Relaxed surfaces of Y2GeGaIn (Pmc21)

Miller indices refer to the conventional cell with roughly a = 4.2 Å, b = 7.4 Å, c = 7.4 Å. A slab's termination, or an adsorbate's site, needn't be the most stable one. Unless it was free, the lattice is the bulk crystal's, which may come from another functional.

A (011) slab (6 Ga, 6 Ge, 6 In and 12 Y atoms), relaxed in r2SCAN with the first 12 atoms held:
30
Lattice="4.3067 0 0 0 10.2494 0 0 0 30.1225" pbc="T T F"
Y 0 1.291 12.223
Ge 2.153 6.408 12.775
Ga 2.153 0.038 14.026
Ge 2.153 2.537 14.027
Y 0 4.604 14.027
Y 0 8.213 14.018
Ga 2.153 6.411 15.274
Y 0 1.286 15.832
In 2.153 8.953 16.524
In 2.153 3.914 16.609
Y 0 6.42 17.348
Ge 2.153 1.287 17.899
Ge 2.153 1.353 7.674
Y 0 9.723 8.681
Y 0 3.096 8.774
Ga 2.153 5.236 8.815
Ge 2.153 7.724 8.994
Ga 2.153 1.297 10.11
Y 0 6.467 10.624
In 2.153 3.821 11.374
In 2.153 9.05 11.467
Y 0 3.081 19.079
Y 0 9.743 19.09
Ga 2.153 5.148 19.266
Ge 2.153 7.673 19.273
Ga 2.153 1.296 20.401
Y 0 6.404 21.02
In 2.153 3.801 21.756
In 2.153 9.04 21.792
Y 0 1.313 22.339

A (011) slab (6 Ga, 6 Ge, 6 In and 12 Y atoms), relaxed in r2SCAN with the first 12 atoms held:
30
Lattice="4.3067 0 0 0 10.2494 0 0 0 30.1158" pbc="T T F"
Ga 2.153 1.283 12.216
Y 0 6.407 12.775
In 2.153 3.825 13.466
In 2.153 9.035 13.552
Y 0 1.291 14.29
Ge 2.153 6.408 14.842
Ga 2.153 0.038 16.093
Ge 2.153 2.537 16.094
Y 0 4.604 16.094
Y 0 8.213 16.086
Ga 2.153 6.411 17.341
Y 0 1.286 17.899
Y 0 1.292 7.783
In 2.153 3.814 8.309
In 2.153 8.997 8.257
Y 0 6.396 9.106
Ge 2.153 1.285 9.723
Ga 2.153 5.144 10.844
Ge 2.153 7.669 10.833
Y 0 3.084 11.027
Y 0 9.722 11.024
In 2.153 8.957 18.594
In 2.153 3.909 18.683
Y 0 6.448 19.492
Ge 2.153 1.31 20.027
Ge 2.153 7.726 21.137
Y 0 3.115 21.206
Ga 2.153 5.198 21.308
Y 0 9.693 21.275
Ga 2.153 1.375 22.578

A (010) slab (4 Ga, 4 Ge, 4 In and 8 Y atoms), relaxed in r2SCAN with the first 7 atoms held:
20
Lattice="4.3067 0 0 0 7.2446 0 0 0 28.8543" pbc="T T F"
Y 0 1.273 12.745
Ga 2.153 6.356 13.132
In 2.153 3.646 13.954
Ge 2.153 0.877 14.9
Y 0 5.96 15.292
Y 0 2.338 16.362
Ge 2.153 4.499 16.754
Ge 2.153 0.742 7.786
Y 0 6.11 8.172
Y 0 2.293 9.064
Ge 2.153 4.464 9.402
In 2.153 7.233 10.461
Ga 2.153 2.737 11.256
Y 0 4.856 11.662
In 2.153 0.027 17.753
Ga 2.153 2.737 18.525
Y 0 4.945 18.969
Y 0 1.283 20.071
Ga 2.153 6.456 20.556
In 2.153 3.666 21.164

A (120) slab (8 Ga, 8 Ge, 8 In and 16 Y atoms), relaxed in r2SCAN:
40
Lattice="7.2446 0 0 0 11.2586 0 0 0 24.9755" pbc="T T F"
Ga 0.896 4.485 7.625
Ge 2.678 10.035 7.657
Y 2.362 6.962 7.948
Y 1.308 1.295 8.014
In 3.562 3.771 8.167
In 0.014 9.481 8.365
Y 4.879 0.605 8.762
Ge 6.366 3.159 8.817
Y 5.962 6.173 8.752
Ga 4.548 8.782 8.791
Ge 2.764 2.039 10.414
Ga 0.855 7.658 10.381
Y 1.256 4.585 10.744
Y 2.403 10.212 10.728
In 3.611 7.089 11.022
In 7.219 1.412 11.139
Y 4.902 3.9 11.498
Y 5.971 9.522 11.502
Ga 4.513 0.862 11.777
Ge 6.375 6.478 11.777
Ge 2.753 5.326 13.199
Ga 0.891 10.942 13.199
Y 2.349 2.283 13.473
Y 1.28 7.905 13.477
In 3.597 10.393 13.837
In 7.234 4.715 13.953
Y 6.025 1.593 14.247
Y 4.879 7.22 14.231
Ga 4.477 4.147 14.594
Ge 6.386 9.766 14.562
Ga 0.926 3.023 16.184
Y 2.339 5.632 16.223
Ge 2.744 8.646 16.158
Y 1.256 11.199 16.214
In 3.636 2.324 16.611
In 7.184 8.034 16.808
Y 5.984 4.843 17.027
Y 4.931 10.509 16.961
Ge 6.3 1.77 17.319
Ga 4.519 7.32 17.35

A (102) slab (8 Ga, 8 Ge, 8 In and 16 Y atoms), relaxed in r2SCAN with the first 20 atoms held:
40
Lattice="7.2503 0 0 0 11.2549 0 0 0 24.9675" pbc="T T F"
Ge 2.698 2.451 10.422
Ge 4.552 8.078 10.422
Y 3.09 5.49 10.69
Y 4.161 11.117 10.69
In 5.498 3 11.075
In 1.752 8.627 11.075
Y 0.543 0.548 11.505
Y 6.708 6.176 11.505
Ga 0.93 3.587 11.773
Ga 6.321 9.215 11.773
Ge 4.552 4.783 13.194
Ge 2.698 10.41 13.194
Y 3.09 2.194 13.462
Y 4.161 7.821 13.462
In 1.752 5.332 13.847
In 5.498 10.959 13.847
Y 6.708 2.88 14.277
Y 0.543 8.507 14.277
Ga 0.93 0.292 14.545
Ga 6.321 5.919 14.545
Ge 4.496 0.048 7.643
Ge 2.754 5.676 7.643
Y 4.125 3.139 7.96
Y 3.126 8.767 7.96
In 1.813 0.722 8.247
In 5.438 6.35 8.247
Ga 6.334 1.322 8.782
Y 0.554 3.897 8.758
Ga 0.916 6.949 8.782
Y 6.696 9.525 8.758
Ge 4.544 1.438 16.115
Ge 2.707 7.066 16.115
Y 4.164 4.495 16.201
Y 3.086 10.123 16.201
In 1.739 2.075 16.678
In 5.511 7.702 16.678
Y 0.542 5.203 16.987
Y 6.709 10.831 16.987
Ga 6.328 2.73 17.371
Ga 0.922 8.357 17.371

A (031) slab (10 Ga, 10 Ge, 10 In and 20 Y atoms), relaxed in r2SCAN with the first 16 atoms held:
50
Lattice="4.3067 0 0 0 22.9111 0 0 0 25.6437" pbc="T T F"
Y 0 12.701 10.867
Y 0 8.926 10.998
Ga 2.153 1.745 11.116
Ge 2.153 3.98 12.235
Y 0 19.712 12.357
Y 0 15.933 12.474
Ge 2.153 8.003 12.847
Ga 2.153 13.76 12.791
In 2.153 22.346 12.754
In 2.153 10.929 12.868
Y 0 5.829 13.16
Y 0 2.054 13.29
Ga 2.153 17.784 13.409
Ge 2.153 20.019 14.528
Y 0 12.84 14.65
Y 0 9.06 14.767
Ge 2.153 17.66 7.821
Y 0 10.715 7.908
Ga 2.153 4.661 7.971
Y 0 6.723 8.003
In 2.153 13.161 8.211
Ge 2.153 21.8 8.187
In 2.153 1.786 8.35
Y 0 19.644 8.331
Ga 2.153 8.715 8.536
Y 0 15.863 8.664
Ge 2.153 10.857 9.942
Y 0 3.687 10.004
Y 0 22.804 10.076
In 2.153 6.313 10.43
Ga 2.153 20.68 10.445
Ge 2.153 14.874 10.533
In 2.153 17.834 10.556
In 2.153 4.035 15.142
Ga 2.153 6.891 15.144
In 2.153 15.474 15.051
Ge 2.153 1.058 15.171
Y 0 18.064 15.633
Y 0 21.856 15.559
Ga 2.153 10.897 15.713
Y 0 6.003 17.015
Y 0 2.252 17.058
Ge 2.153 13.037 17.112
In 2.153 19.99 17.35
In 2.153 8.581 17.393
Ge 2.153 17.037 17.46
Ga 2.153 0.07 17.608
Y 0 15.083 17.577
Y 0 11.011 17.741
Ga 2.153 4.155 17.98

A (013) slab (10 Ga, 10 Ge, 10 In and 20 Y atoms), relaxed in r2SCAN with the first 14 atoms held:
50
Lattice="4.3067 0 0 0 22.9256 0 0 0 25.6394" pbc="T T F"
Y 0 9.404 10.999
Ge 2.153 16.595 11.116
Ga 2.153 14.359 12.232
Y 0 21.553 12.35
Y 0 2.397 12.483
Ga 2.153 4.571 12.79
In 2.153 7.404 12.772
Ge 2.153 10.33 12.847
In 2.153 18.982 12.81
Y 0 12.5 13.153
Y 0 16.283 13.29
Ge 2.153 0.548 13.407
Ga 2.153 21.238 14.523
Y 0 5.506 14.642
Ga 2.153 0.631 7.685
Y 0 7.552 7.925
Ga 2.153 13.655 7.967
Y 0 11.579 8.081
In 2.153 5.109 8.236
Ge 2.153 19.455 8.162
In 2.153 16.569 8.315
Y 0 21.515 8.321
Ge 2.153 9.555 8.507
Y 0 2.505 8.715
Ga 2.153 7.431 9.941
Y 0 14.671 9.997
Y 0 18.463 10.104
Ga 2.153 20.604 10.426
In 2.153 0.493 10.486
Ge 2.153 3.449 10.537
In 2.153 12.114 10.525
Y 0 5.622 10.934
Y 0 9.273 14.684
In 2.153 2.974 15.135
Ga 2.153 11.45 15.125
In 2.153 14.302 15.068
Ge 2.153 17.327 15.187
Y 0 0.286 15.625
Y 0 19.406 15.553
Ge 2.153 7.43 15.68
Y 0 12.349 17.015
Ga 2.153 5.27 17.086
Y 0 16.072 17.155
In 2.153 21.289 17.294
In 2.153 9.718 17.364
Ge 2.153 1.287 17.458
Y 0 3.233 17.613
Ga 2.153 18.344 17.617
Y 0 7.297 17.721
Ge 2.153 14.166 17.804

A (001) slab (4 Ga, 4 Ge, 4 In and 8 Y atoms), relaxed in r2SCAN with the first 7 atoms held:
20
Lattice="4.3067 0 0 0 7.2503 0 0 0 28.9361" pbc="T T F"
Ga 2.153 0.93 12.185
Y 0 3.09 12.58
Y 0 6.708 13.646
Ge 2.153 4.552 14.042
In 2.153 1.752 14.895
Ga 2.153 6.321 15.807
Y 0 4.161 16.202
In 2.153 1.812 7.734
Ga 2.153 6.252 8.39
Y 0 4.177 8.913
Y 0 0.508 9.96
Ge 2.153 2.724 10.442
In 2.153 5.502 11.233
Y 0 0.576 17.269
Ge 2.153 2.679 17.667
In 2.153 5.523 18.503
Ga 2.153 0.976 19.585
Y 0 3.141 19.867
Y 0 6.567 20.806
Ge 2.153 4.692 21.145

A (021) slab (8 Ga, 8 Ge, 8 In and 16 Y atoms), relaxed in r2SCAN with the first 15 atoms held:
40
Lattice="4.3067 0 0 0 16.2019 0 0 0 27.8323" pbc="T T F"
Y 0 7.197 11.902
In 2.153 0.81 12.405
Y 0 14.348 12.385
Y 0 3.479 12.565
Y 0 10.624 13.036
Ga 2.153 8.517 13.657
Ga 2.153 12.589 13.699
In 2.153 5.726 14.134
Ge 2.153 2.826 14.527
Ge 2.153 14.959 14.49
Y 0 0.719 15.144
Y 0 7.87 15.627
In 2.153 10.534 15.647
Y 0 13.202 15.807
Y 0 4.145 16.278
In 2.153 2.503 7.7
Ge 2.153 15.853 8.009
Ge 2.153 11.675 8.162
Y 0 13.716 8.425
Y 0 4.668 9.093
In 2.153 7.276 9.162
Y 0 10.029 9.262
Y 0 0.898 9.732
Ga 2.153 15.035 10.38
Ga 2.153 2.907 10.46
In 2.153 12.237 10.847
Ge 2.153 5.27 11.203
Ge 2.153 9.291 11.262
Ga 2.153 2.062 16.947
Ga 2.153 6.094 16.962
In 2.153 15.46 17.353
Ge 2.153 12.551 17.778
Ge 2.153 8.414 18.038
Y 0 10.464 18.393
Y 0 1.389 18.927
In 2.153 4.03 18.949
Y 0 6.498 18.951
Y 0 13.931 19.442
Ga 2.153 15.824 20.209
Ga 2.153 11.922 20.295

A (121) slab (8 Ga, 8 Ge, 8 In and 16 Y atoms), relaxed in r2SCAN with the first 18 atoms held:
40
Lattice="8.428 0 0 4.0266 10.3626 0 0 0 24.7671" pbc="T T F"
Ga 6.804 8.91 10.347
Ga 3.69 6.286 10.38
Y 9.16 7.091 10.626
In 5.107 0.112 10.728
Y 5.13 3.597 10.77
Ge 7.487 1.785 11.042
Ge 2.173 4.404 11.013
Y 3.846 9.172 11.146
In 6.02 6.7 11.937
Y 8.244 4.17 12.83
Ga 0.577 1.192 12.937
Ga 9.918 8.931 12.971
Y 6.959 9.736 13.216
In 2.906 2.757 13.318
Y 2.93 6.242 13.36
Ge 5.286 4.43 13.632
Ge 8.4 7.049 13.603
Y 6.046 1.455 13.736
Ga 8.973 6.432 7.513
Ga 5.791 3.777 7.73
Y 8.197 9.315 7.797
Y 2.915 4.487 8.079
In 11.27 7.93 8.176
Y 7.279 0.988 8.29
Ge 4.41 1.794 8.291
Ge 5.241 9.488 8.345
Y 6.098 6.557 8.544
In 8.314 4.004 8.951
Y 2.001 1.538 10.15
In 3.806 9.338 14.662
Y 5.986 6.851 15.399
Ga 3.656 1.248 15.804
Y 0.745 1.906 15.815
Ga 6.765 3.9 15.751
In 9.174 5.394 15.841
Y 9.21 8.862 15.97
Y 3.796 4.155 16.197
Ge 6.27 9.604 16.19
Ge 3.043 6.98 16.338
In 6.168 1.458 17.023

A (012) slab (8 Ga, 8 Ge, 8 In and 16 Y atoms), relaxed in r2SCAN with the first 15 atoms held:
40
Lattice="4.3067 0 0 0 16.2096 0 0 0 27.8128" pbc="T T F"
Y 0 4.95 11.539
Y 0 14.026 12.024
In 2.153 11.415 12.116
Y 0 8.676 12.209
Y 0 1.529 12.688
Ga 2.153 3.638 13.3
Ge 2.153 15.777 13.342
In 2.153 6.445 13.682
Ga 2.153 13.406 14.131
Ge 2.153 9.331 14.17
Y 0 11.436 14.78
Y 0 4.302 15.265
In 2.153 1.691 15.356
Y 0 15.162 15.45
Y 0 8.015 15.928
Ga 2.153 0.619 7.638
Ge 2.153 12.698 7.693
Y 0 14.695 8.22
In 2.153 4.838 8.829
Y 0 2.227 8.923
Y 0 7.292 8.889
Y 0 11.274 9.337
Ge 2.153 9.191 9.811
Ga 2.153 13.387 10.04
In 2.153 16.166 10.436
Ge 2.153 2.852 10.894
Ga 2.153 6.895 10.878
Ge 2.153 6.08 16.608
Ga 2.153 10.103 16.592
In 2.153 12.928 16.952
Ga 2.153 3.714 17.377
Ge 2.153 15.88 17.43
Y 0 1.719 18.063
In 2.153 8.073 18.62
Y 0 10.744 18.609
Y 0 5.502 18.752
Y 0 14.393 19.235
Ge 2.153 12.415 19.652
Ga 2.153 0.44 19.91
In 2.153 3.316 20.113
